Relaxed structures from a DFT study of these cases:
- an O vacancy with added NH near the interface of amorphous Al2O3 on amorphous InGaZn4O7
- an O vacancy near the interface of amorphous Al2O3 on amorphous InGaZn4O7

They can include metastable forms and reference structures, such as a clean host or a free molecule. Learned potentials proposed many of the starting structures, and made any amorphous part.

A periodic cell (Al52Ga11HIn11NO154Zn44, charge +1, net moment 1 μB), relaxed in HSE06:
274
Lattice="11 0 0 0 11 0 0 0 25.5228" pbc="T T T"
Al 3.634 1.355 0.026
Zn 3.576 4.386 0.035
Zn 0.565 1.338 0.175
O 5.52 3.873 0.161
O 8.576 7.776 0.176
Al 10.705 4.586 0.327
Zn 2.261 6.972 0.347
Zn 10.534 7.911 0.406
Zn 5.104 8.648 0.373
Ga 6.657 0.509 0.493
O 7.016 9.741 0.574
In 7.591 5.841 0.662
O 3.213 8.843 0.767
Zn 8.632 2.308 1.402
O 3.01 5.612 1.416
O 6.029 7.213 1.423
O 3.965 1.875 1.684
O 10.443 1.557 1.82
O 6.885 1.367 2.101
O 7.779 3.989 2.05
O 10.882 4.476 2.11
O 0.878 7.601 2.08
In 7.754 8.46 2.112
In 5.733 3.197 2.252
Zn 4.478 6.522 2.364
Zn 1.376 5.7 2.554
O 8.681 6.596 2.557
Zn 2.37 8.895 2.596
Zn 10.695 10.901 2.785
Ga 3.062 0.961 3.022
O 9.536 9.353 2.971
O 1.677 10.685 3.034
Zn 0.345 2.795 3.147
O 4.89 4.876 3.298
Zn 10.49 7.674 3.504
In 8.944 4.819 3.626
O 3.8 7.907 3.606
O 6.964 9.571 3.653
O 4.409 0.006 3.812
Zn 6.324 0.631 3.837
O 2.186 2.437 3.796
O 5.537 2.531 4.356
O 1.964 5.449 4.433
Zn 5.274 8.947 4.425
In 3.461 3.854 4.603
Ga 8.649 9.985 4.621
O 10.216 3.398 4.679
O 10.277 0.147 4.792
Zn 5.765 5.719 4.829
O 0.942 8.38 4.833
O 9.96 6.314 5.024
Zn 2.621 7.292 5.058
Zn 1.061 10.334 5.099
O 7.582 4.996 5.268
O 7.668 0.407 5.365
O 6.366 7.364 5.56
Zn 4.253 0.499 5.683
In 0.391 4.828 5.723
Zn 9.406 1.528 5.934
Ga 8.139 6.831 5.902
O 8.925 8.627 5.85
O 4.642 4.632 6.073
O 2.404 0.223 6.185
In 6.441 3.216 6.176
O 5.01 9.729 6.19
In 10.785 7.95 6.559
O 1.792 3.575 6.683
O 3.252 7.677 6.835
Zn 6.584 10.785 6.881
O 5.357 1.45 7.005
Zn 1.495 1.661 6.974
O 8.187 2.458 7.152
Zn 5.324 8.1 7.207
O 0.547 6.152 7.409
Zn 2.832 9.572 7.39
O 0.814 9.394 7.542
O 10.698 1.458 7.59
O 8.686 6.809 7.733
Zn 4.664 5.113 7.956
O 6.232 4.025 8.197
Zn 2.307 6.785 8.233
O 6.7 9.61 8.403
Ga 1.952 3.811 8.529
O 5.573 6.743 8.544
Zn 4.226 1.177 8.558
Zn 9.699 2.836 8.56
Zn 0.066 10.807 8.584
Zn 7.001 2.361 8.797
Zn 7.285 5.582 8.85
O 2.562 2.115 8.932
Zn 10.216 5.702 8.915
O 3.826 10.293 8.93
In 8.247 8.451 9.04
O 3.102 5.088 9.124
O 0.375 3.988 9.422
O 8.779 4.427 9.402
O 9.471 10.049 9.569
O 5.688 1.387 9.906
O 2.403 7.659 9.894
O 8.571 1.989 10.104
Zn 5.636 10.197 10.055
O 1.139 10.945 10.239
O 10.469 7.076 10.259
O 7.509 7.056 10.388
Zn 5.491 7.272 10.4
Ga 8.512 0.261 10.697
In 2.814 9.581 10.671
In 2.149 1.657 10.978
Ga 1.103 7.188 11.065
Ga 8.436 3.635 11.15
Zn 3.451 5.089 11.183
Zn 10.731 9.785 11.186
O 4.716 8.819 11.269
O 7.141 10.294 11.291
Ga 5.438 2.398 11.4
O 6.628 3.832 11.416
Zn 0.361 4.359 11.37
O 3.748 3.169 11.593
Zn 8.975 6.923 11.653
O 3.448 0.28 11.819
O 9.582 4.919 11.908
O 4.896 6.132 11.941
O 1.16 8.771 11.992
O 9.73 0.186 12.076
O 0.688 2.6 12.15
O 1.666 5.699 12.067
O 9.317 8.566 12.636
Zn 6.375 5.261 12.79
Ga 10.207 1.69 12.898
O 8.578 2.586 12.95
Zn 4.661 7.825 13.005
Zn 7.687 9.568 12.998
O 5.687 1.489 13.072
Al 4.126 0.52 13.405
Zn 10.97 8.664 13.61
O 7.864 6.165 13.692
Zn 4.241 3.35 13.799
Zn 9.595 5.369 13.807
O 2.907 7.495 13.92
Al 1.883 6.033 14.025
Ga 7.12 2.358 14.111
O 6.306 8.351 14.106
O 3.226 1.716 14.221
O 2.686 4.442 14.246
O 0.126 6.745 14.159
Zn 1.553 2.641 14.256
O 0.059 1.35 14.44
N 6.104 3.985 14.368
O 4.188 9.984 14.359
O 7.204 10.666 14.61
O 10.527 3.954 14.708
O 1.203 9.707 14.75
H 9.958 3.191 14.873
Al 2.794 8.928 14.934
Al 7.518 7.341 14.998
Al 5.772 9.784 15.258
Al 0.33 0.044 15.539
O 7.929 1.918 15.786
O 9.07 7.883 15.79
Al 8.096 0.196 16.009
O 1.399 5.738 15.958
O 4.269 5.744 16.029
Al 10.947 6.906 15.969
O 9.694 10.468 15.957
Al 3.041 4.393 16.142
Al 5.891 4.841 16.085
O 4.647 3.293 16.169
O 1.633 3.205 16.272
O 6.742 6.45 16.272
Al 0.145 4.283 16.403
O 5.369 0.2 16.547
O 3.103 8.373 16.565
O 6.336 8.916 16.705
O 10.028 5.682 16.785
O 0.93 0.545 17.025
O 7.419 4.231 16.989
O 0.322 8.308 17.011
Al 9.7 9.037 16.983
Al 4.897 1.812 17.127
O 10.044 3.192 17.266
Al 1.651 1.98 17.547
Al 8.074 2.647 17.474
Al 3.55 6.49 17.498
Al 8.553 5.382 17.676
O 7.746 10.937 17.738
Al 6.411 7.483 17.831
Al 1.894 8.664 17.835
O 3.331 1.533 17.935
O 3.052 4.752 17.933
Al 6.084 10.256 17.985
O 6.239 2.369 18.202
O 5.034 6.554 18.485
O 7.748 6.624 18.639
O 2.398 7.204 18.626
O 9.495 9.424 18.691
O 2.234 10.048 18.831
O 8.927 1.874 18.909
O 1.163 2.944 18.941
Al 10.259 3.12 19.098
O 5.96 8.833 19.085
Al 8.967 0.137 19.22
O 9.111 4.553 19.207
O 5.117 0.16 19.323
Al 3.356 0.345 19.252
Al 2.536 4.186 19.512
Al 5.778 3.105 19.72
O 3.98 3.119 20.102
O 6.452 4.699 20.103
O 1.137 5.294 20.062
Al 5.199 5.932 20.129
O 0.741 8.42 20.136
Al 10.013 8.498 20.083
Al 8.153 5.645 20.231
O 10.692 0.254 20.263
Al 2.021 6.963 20.34
Al 1.195 10.153 20.42
O 9.352 6.991 20.503
O 3.566 5.582 20.64
Al 5.048 8.646 20.587
O 7.79 10.858 20.551
O 2.467 0.422 20.783
Al 6.13 0.355 20.866
O 10.558 3.026 20.93
O 3.32 8.335 20.977
O 5.94 2.079 21.146
O 5.869 7.169 21.211
Al 0.572 4.373 21.425
Al 10.769 1.429 21.663
O 9.526 9.196 21.651
O 5.316 9.997 21.655
Al 4.3 2.637 21.843
O 2.189 3.777 22.034
O 8.351 5.58 22.075
O 1.835 6.645 22.137
Al 9.036 7.316 22.219
Al 8.431 10.51 22.225
O 0.963 10.081 22.353
O 9.258 1.148 22.524
Al 3.285 5.337 22.513
Al 2.371 0.326 22.572
Al 2.984 8.073 22.746
O 3.984 1.154 22.758
O 4.726 4.09 22.816
O 1.09 1.62 22.924
O 6.858 0.332 22.982
O 10.78 4.829 22.954
O 7.638 7.951 23.027
Al 5.982 7.229 23.105
O 4.217 6.83 23.16
O 10.448 7.511 23.289
O 7.566 3.391 23.405
Al 8.962 4.594 23.357
Al 10.634 9.326 23.373
Al 5.082 10.573 23.38
Al 7.915 1.672 23.544
O 3.269 9.857 23.478
Al 0.826 6.362 23.651
Al 1.658 3.266 23.759
O 8.982 9.965 23.893
Al 6.05 4.225 24.007
O 2.283 5.093 24.083
O 5.758 8.882 24.09
O 6.532 5.889 24.237
O 1.946 7.878 24.213
Al 7.717 8.91 24.557
O 3.025 2.737 24.746
Al 2.135 9.581 24.998
O 5.063 0.422 25.072
O 0.4 3.165 25.081
O 9.088 4.749 25.132
O 0.315 9.555 25.08
O 8.029 1.48 25.265
O 0.359 6.154 25.416
O 2.192 0.326 25.506

A periodic cell (Al52Ga11HIn11NO154Zn44), relaxed in HSE06:
274
Lattice="11 0 0 0 11 0 0 0 25.5228" pbc="T T T"
Al 3.635 1.363 0.02
Zn 3.593 4.408 0.049
Zn 0.558 1.348 0.159
O 5.537 3.905 0.168
O 8.563 7.771 0.17
Al 10.7 4.603 0.336
Zn 2.257 6.98 0.34
Zn 10.519 7.918 0.424
Zn 5.093 8.649 0.368
Ga 6.657 0.512 0.497
O 7.011 9.743 0.573
In 7.573 5.835 0.664
O 3.204 8.852 0.762
Zn 8.614 2.32 1.41
O 2.996 5.63 1.42
O 6.002 7.213 1.42
O 3.966 1.879 1.677
O 10.427 1.564 1.797
O 6.881 1.365 2.101
O 7.758 3.995 2.053
O 10.871 4.493 2.111
O 0.855 7.619 2.09
In 7.729 8.455 2.108
In 5.717 3.2 2.272
Zn 4.459 6.527 2.382
O 8.643 6.59 2.536
Zn 1.358 5.719 2.553
Zn 2.358 8.91 2.58
Zn 10.658 10.9 2.748
O 9.512 9.349 2.948
Ga 3.045 0.98 3.011
O 1.653 10.7 2.999
Zn 0.311 2.804 3.135
O 4.837 4.87 3.309
Zn 10.465 7.681 3.522
In 8.893 4.838 3.642
O 3.772 7.926 3.602
O 6.936 9.574 3.642
O 4.375 0.026 3.816
Zn 6.299 0.646 3.848
O 2.16 2.456 3.76
O 5.59 2.531 4.338
O 1.924 5.489 4.435
Zn 5.261 8.939 4.439
In 3.376 3.876 4.647
Ga 8.619 9.99 4.6
O 10.159 3.395 4.652
O 10.246 0.15 4.753
Zn 5.724 5.71 4.833
O 0.883 8.4 4.856
O 9.914 6.321 5.011
Zn 1.036 10.351 5.026
Zn 2.576 7.338 5.055
O 7.55 5.027 5.289
O 7.657 0.406 5.365
O 6.292 7.362 5.582
Zn 4.208 0.482 5.697
In 0.329 4.836 5.695
O 8.87 8.621 5.819
Zn 9.378 1.533 5.918
Ga 8.063 6.85 5.958
O 4.638 4.6 6.064
O 2.347 0.188 6.161
In 6.432 3.212 6.178
O 5.022 9.751 6.179
O 1.732 3.545 6.577
In 10.7 7.973 6.58
O 3.221 7.746 6.816
Zn 6.573 10.81 6.888
O 5.334 1.464 6.972
Zn 1.471 1.63 7.003
O 8.171 2.463 7.15
Zn 5.279 8.135 7.238
O 0.448 6.151 7.377
Zn 2.765 9.605 7.411
O 10.652 1.41 7.556
O 0.787 9.295 7.652
O 8.583 6.873 7.797
Zn 4.681 5.133 7.946
Zn 2.196 6.823 8.147
O 6.247 4.057 8.193
Ga 1.965 3.838 8.433
O 6.609 9.639 8.42
Zn 4.264 1.215 8.564
Zn 9.717 2.803 8.57
O 5.545 6.8 8.62
Zn 10.964 10.76 8.561
O 2.55 2.111 8.777
Zn 7.021 2.401 8.83
O 3.026 5.194 8.843
Zn 7.274 5.581 8.916
Zn 10.212 5.668 8.915
O 3.769 10.351 8.925
In 8.034 8.46 9.221
O 0.416 3.911 9.41
O 8.812 4.399 9.407
O 9.435 9.983 9.595
O 5.712 1.388 9.917
O 2.599 7.662 9.865
O 8.576 1.963 10.097
Zn 5.628 10.235 10.116
O 10.706 6.986 10.231
Zn 4.57 7.207 10.228
O 1.054 10.995 10.175
O 7.624 6.893 10.523
Ga 8.546 0.258 10.742
In 2.736 9.692 10.659
In 2.102 1.73 10.835
Ga 1.314 7.151 11.067
Ga 8.481 3.619 11.19
Zn 10.726 9.752 11.208
O 7.251 10.118 11.246
O 3.7 3.133 11.332
Zn 0.427 4.415 11.338
O 4.644 8.911 11.251
Ga 5.439 2.478 11.401
O 6.661 3.928 11.363
Zn 9.257 6.962 11.601
O 3.113 0.295 11.925
O 9.658 4.949 11.909
Zn 6.708 5.88 12
O 4.822 6.206 11.952
O 1.212 8.752 11.953
O 9.802 0.218 12.089
O 0.793 2.679 12.176
Zn 3.534 4.8 12.218
O 1.701 5.731 12.181
O 9.475 8.598 12.621
O 8.676 2.554 12.833
O 5.519 1.412 12.903
Ga 10.324 1.734 12.896
Zn 4.739 7.944 12.988
Zn 7.794 9.575 13.046
Al 4.048 0.511 13.35
O 7.925 6.324 13.562
Zn 0.094 8.633 13.66
H 6.596 4.733 13.793
Zn 9.69 5.556 13.79
O 2.988 7.597 13.896
Zn 1.776 2.654 14.125
Al 2.017 6.137 14.116
O 6.329 8.377 14.11
O 2.782 4.487 14.169
Zn 5.016 2.77 14.329
O 0.238 6.713 14.333
O 4.241 10.011 14.34
O 0.202 1.425 14.432
O 3.366 1.686 14.415
Ga 8.151 3.13 14.541
N 6.499 4.03 14.505
O 7.299 10.61 14.659
O 9.851 3.929 14.773
O 1.261 9.737 14.772
Al 7.539 7.352 14.979
Al 2.869 8.995 14.954
Al 5.816 9.82 15.257
Al 0.394 0.098 15.531
O 9.015 7.901 15.846
O 8.015 1.924 15.944
Al 8.163 0.209 16.024
O 4.408 5.71 16.024
O 1.904 6.053 16.011
O 9.776 10.488 15.98
Al 3.094 4.424 16.096
O 1.494 3.343 16.189
Al 5.989 4.833 16.152
Al 0.285 6.77 16.158
O 4.666 3.267 16.269
Al 10.767 3.905 16.253
O 6.858 6.428 16.292
O 5.395 0.221 16.574
O 3.181 8.482 16.592
O 6.296 8.912 16.718
O 10.244 5.55 16.846
O 0.999 0.621 17.005
Al 9.751 9.015 16.963
O 7.498 4.209 17.11
O 0.376 8.287 17.063
Al 4.904 1.798 17.212
O 9.952 2.96 17.399
Al 3.517 6.487 17.405
Al 1.664 2.084 17.508
Al 8.047 2.578 17.652
Al 8.643 5.41 17.693
Al 6.438 7.48 17.82
Al 1.961 8.703 17.85
O 7.768 10.963 17.767
O 3.084 4.726 17.911
O 3.315 1.583 17.969
Al 6.096 10.246 17.984
O 6.241 2.359 18.288
O 5.033 6.569 18.449
O 2.429 7.218 18.619
O 7.787 6.627 18.651
O 9.531 9.432 18.688
O 1.159 2.968 18.946
O 2.221 10.081 18.862
O 6.002 8.839 19.107
O 8.849 1.887 19.155
Al 10.257 3.091 19.192
O 9.19 4.583 19.241
Al 8.96 0.123 19.266
O 5.094 0.159 19.32
Al 3.33 0.386 19.271
Al 2.543 4.202 19.481
Al 5.772 3.128 19.782
O 3.973 3.134 20.127
O 6.464 4.72 20.118
O 1.169 5.303 20.078
Al 5.207 5.96 20.095
Al 10.037 8.513 20.09
Al 8.179 5.657 20.236
O 0.763 8.425 20.174
O 10.702 0.255 20.291
Al 2.052 6.972 20.337
Al 1.202 10.162 20.448
O 9.37 7.009 20.514
O 3.587 5.601 20.643
Al 5.06 8.663 20.587
O 7.767 10.809 20.58
O 2.466 0.443 20.82
Al 6.116 0.359 20.853
O 10.602 3.024 20.992
O 3.332 8.347 20.982
O 5.912 2.073 21.188
O 5.87 7.18 21.209
Al 0.615 4.384 21.444
Al 10.776 1.416 21.705
O 9.545 9.209 21.666
O 5.302 10.017 21.664
Al 4.254 2.653 21.873
O 2.224 3.77 22.066
O 8.37 5.594 22.082
O 1.851 6.648 22.142
Al 9.046 7.332 22.223
Al 8.416 10.496 22.247
O 0.962 10.102 22.385
O 9.25 1.139 22.537
Al 3.304 5.354 22.519
Al 2.369 0.338 22.609
Al 2.993 8.083 22.748
O 3.969 1.172 22.805
O 4.733 4.104 22.83
O 6.857 0.326 23.017
O 1.088 1.629 22.971
O 10.803 4.842 22.965
O 7.639 7.977 23.012
Al 5.989 7.239 23.095
O 4.225 6.845 23.17
O 10.452 7.519 23.299
O 7.576 3.4 23.402
Al 8.978 4.602 23.359
Al 10.631 9.332 23.389
Al 5.086 10.582 23.39
Al 7.909 1.676 23.548
O 3.275 9.858 23.485
Al 0.833 6.376 23.655
Al 1.665 3.289 23.786
O 8.983 9.964 23.913
Al 6.062 4.238 24.006
O 2.294 5.116 24.095
O 5.76 8.883 24.092
O 6.544 5.903 24.225
O 1.943 7.891 24.209
Al 7.71 8.912 24.562
O 3.032 2.763 24.77
Al 2.13 9.588 24.996
O 5.06 0.418 25.085
O 0.404 3.186 25.095
O 9.088 4.757 25.133
O 0.311 9.559 25.098
O 8.023 1.492 25.269
O 0.358 6.169 25.421
O 2.19 0.339 25.483

A periodic cell (Al52Ga11HIn11NO154Zn44), relaxed in HSE06:
274
Lattice="11 0 0 0 11 0 0 0 25.5228" pbc="T T T"
Al 3.62 1.343 0.023
Zn 3.569 4.372 0.046
Zn 0.556 1.344 0.165
O 5.512 3.872 0.166
O 8.566 7.767 0.178
Al 10.694 4.593 0.321
Zn 2.287 6.933 0.29
Zn 10.528 7.909 0.44
Zn 5.09 8.641 0.361
Ga 6.647 0.502 0.494
O 7.004 9.733 0.569
In 7.579 5.836 0.664
O 3.195 8.825 0.755
Zn 8.614 2.313 1.408
O 2.997 5.613 1.422
O 6.003 7.21 1.419
O 3.952 1.871 1.68
O 10.432 1.567 1.811
O 6.867 1.366 2.1
O 7.766 3.989 2.062
O 10.873 4.488 2.101
O 0.835 7.616 2.116
In 7.736 8.456 2.11
In 5.719 3.203 2.264
Zn 4.456 6.532 2.38
Zn 1.351 5.726 2.551
O 8.637 6.589 2.554
Zn 2.349 8.894 2.572
Zn 10.675 10.907 2.765
Ga 3.047 0.976 3.027
O 9.52 9.36 2.956
O 1.664 10.69 3.023
Zn 0.325 2.814 3.143
O 4.866 4.885 3.31
Zn 10.479 7.705 3.571
O 3.773 7.928 3.612
O 6.942 9.587 3.636
In 8.913 4.84 3.652
O 4.384 0.032 3.836
O 2.171 2.456 3.784
Zn 6.303 0.654 3.852
O 5.554 2.548 4.355
O 1.942 5.484 4.436
Zn 5.255 8.972 4.421
In 3.418 3.88 4.629
Ga 8.626 10.005 4.598
O 10.198 3.42 4.671
O 10.262 0.165 4.77
Zn 5.752 5.729 4.837
O 0.902 8.408 4.905
O 9.931 6.325 5.044
Zn 2.59 7.333 5.079
Zn 1.052 10.362 5.06
O 7.566 5.025 5.302
O 7.658 0.418 5.362
O 6.343 7.38 5.567
Zn 4.227 0.504 5.72
In 0.369 4.852 5.724
O 8.912 8.642 5.805
Zn 9.403 1.524 5.946
Ga 8.111 6.872 5.961
O 4.63 4.643 6.077
O 2.369 0.207 6.193
In 6.444 3.231 6.184
O 5.042 9.763 6.182
O 1.778 3.58 6.65
In 10.72 7.993 6.64
O 3.251 7.716 6.848
Zn 6.597 10.821 6.907
O 5.35 1.478 7.007
Zn 1.505 1.652 7.044
O 8.183 2.46 7.146
Zn 5.337 8.149 7.202
O 0.528 6.172 7.411
Zn 2.794 9.595 7.429
O 10.688 1.424 7.596
O 0.815 9.33 7.692
O 8.66 6.942 7.802
Zn 4.682 5.148 7.952
O 6.257 4.081 8.186
Zn 2.25 6.823 8.219
O 6.675 9.648 8.437
Ga 1.977 3.846 8.498
Zn 4.262 1.222 8.596
Zn 9.732 2.834 8.558
O 5.581 6.804 8.563
Zn 0.031 10.79 8.649
Zn 7.025 2.421 8.822
O 2.567 2.133 8.873
Zn 7.303 5.635 8.894
Zn 10.244 5.704 8.947
O 3.811 10.345 8.926
O 3.1 5.148 9.075
O 8.815 4.438 9.344
In 8.145 8.533 9.286
O 0.417 3.977 9.422
O 9.508 10.067 9.69
O 5.728 1.42 9.945
O 2.64 7.697 9.9
O 8.582 2.011 10.082
Zn 5.686 10.302 10.119
Zn 4.733 7.401 10.15
O 1.133 0.021 10.274
O 10.692 7.048 10.254
O 7.646 6.941 10.532
In 2.808 9.736 10.704
Ga 8.603 0.341 10.823
In 2.141 1.747 10.964
Ga 8.476 3.644 11.132
Ga 1.295 7.24 11.08
O 6.658 3.96 11.288
Zn 3.49 5.035 11.279
O 4.717 8.972 11.271
O 7.289 10.186 11.261
Ga 5.478 2.506 11.422
Zn 0.441 4.423 11.381
Zn 10.783 9.944 11.404
O 3.755 3.167 11.458
Zn 9.27 6.964 11.668
O 3.442 0.386 11.844
O 9.642 4.936 11.848
O 4.863 6.263 11.785
Zn 6.717 5.862 11.991
O 1.263 8.818 12.001
O 1.777 5.745 12.08
O 9.8 0.411 12.196
O 0.756 2.688 12.174
O 9.494 8.646 12.625
O 8.503 2.623 12.859
O 5.76 1.51 13.031
Zn 4.738 7.895 12.96
Zn 7.792 9.542 13.03
Ga 10.23 1.98 13.135
Al 4.191 0.583 13.4
O 7.962 6.23 13.566
Zn 0.095 8.573 13.694
H 6.713 4.728 13.835
Zn 9.617 5.257 13.806
O 3.026 7.55 13.891
Ga 7.147 2.422 14.114
Zn 4.39 3.411 14.063
Al 2.035 6.081 14.084
O 6.343 8.318 14.087
Zn 1.647 2.673 14.173
O 0.243 6.666 14.234
O 3.342 1.77 14.273
O 2.726 4.443 14.264
O 4.247 10.016 14.325
O 0.275 1.245 14.403
O 10.509 3.725 14.411
N 6.206 4.04 14.374
O 7.254 10.596 14.61
O 1.269 9.644 14.833
Al 2.888 8.946 14.949
Al 7.545 7.281 14.961
Al 5.804 9.764 15.246
Al 0.387 0.006 15.562
O 7.851 1.862 15.774
O 9.013 7.839 15.821
Al 8.146 0.161 15.985
O 1.829 6.019 16.013
O 9.741 10.42 15.957
Al 10.771 3.784 16.118
Al 5.889 4.762 16.11
O 4.344 5.707 16.052
Al 0.195 6.706 16.058
O 4.573 3.271 16.243
Al 2.987 4.428 16.183
O 1.502 3.261 16.274
O 6.832 6.36 16.256
O 5.35 0.167 16.547
O 10.099 5.429 16.59
O 3.183 8.444 16.596
O 6.319 8.88 16.697
O 7.395 4.146 17.048
Al 9.722 8.956 16.958
O 0.92 0.55 17.061
Al 4.842 1.778 17.118
O 0.325 8.191 17.055
O 9.869 2.89 17.262
Al 3.504 6.49 17.434
Al 1.623 2.008 17.548
Al 7.978 2.523 17.52
Al 8.552 5.36 17.562
O 7.747 10.964 17.724
Al 6.422 7.446 17.8
Al 1.915 8.659 17.819
O 3.287 1.52 17.951
O 3.051 4.741 17.965
Al 6.079 10.227 17.965
O 6.18 2.295 18.22
O 5.018 6.568 18.463
O 7.784 6.595 18.585
O 2.409 7.212 18.631
O 9.499 9.418 18.667
O 2.19 10.032 18.843
O 1.101 2.936 18.95
O 8.802 1.88 19.077
Al 10.2 3.071 19.108
O 9.185 4.579 19.12
O 6.014 8.815 19.087
Al 8.943 0.122 19.233
Al 3.318 0.321 19.248
O 5.075 0.101 19.315
Al 2.51 4.183 19.513
Al 5.749 3.089 19.713
O 3.953 3.105 20.117
O 6.451 4.683 20.064
O 1.133 5.299 20.078
Al 5.192 5.923 20.093
Al 10.004 8.499 20.07
Al 8.183 5.623 20.16
O 0.728 8.405 20.175
O 10.673 0.245 20.27
Al 2.022 6.961 20.335
Al 1.173 10.14 20.429
O 9.337 6.992 20.478
O 3.571 5.573 20.649
Al 5.058 8.634 20.566
O 7.761 10.807 20.557
Al 6.103 0.329 20.829
O 2.449 0.407 20.792
O 10.525 3.025 20.951
O 3.327 8.329 20.974
O 5.915 2.05 21.138
O 5.859 7.149 21.203
Al 0.555 4.366 21.421
O 9.512 9.186 21.648
Al 10.746 1.423 21.669
O 5.312 9.981 21.657
Al 4.287 2.62 21.845
O 2.171 3.775 22.045
O 8.36 5.552 22.031
O 1.839 6.64 22.139
Al 9.022 7.299 22.193
Al 8.406 10.491 22.227
O 0.945 10.079 22.37
O 9.238 1.128 22.529
Al 3.279 5.332 22.508
Al 2.353 0.319 22.578
Al 2.985 8.067 22.737
O 3.966 1.146 22.771
O 4.715 4.072 22.823
O 1.072 1.616 22.931
O 6.845 0.318 23.009
O 10.776 4.827 22.96
O 7.633 7.927 23.022
Al 5.975 7.213 23.089
O 4.211 6.822 23.171
Al 8.949 4.59 23.343
O 10.431 7.497 23.273
O 7.555 3.38 23.406
Al 10.614 9.309 23.371
Al 5.078 10.565 23.376
Al 7.902 1.659 23.548
O 3.262 9.847 23.477
Al 0.809 6.362 23.639
Al 1.645 3.267 23.759
O 8.966 9.947 23.894
Al 6.041 4.214 24.008
O 2.282 5.097 24.093
O 5.755 8.867 24.086
O 6.532 5.875 24.227
O 1.931 7.879 24.198
Al 7.703 8.892 24.553
O 3.005 2.731 24.755
Al 2.116 9.57 24.988
O 5.048 0.407 25.079
O 0.388 3.17 25.08
O 9.077 4.751 25.123
O 0.297 9.54 25.084
O 8.02 1.477 25.271
O 0.355 6.162 25.416
O 2.176 0.315 25.501
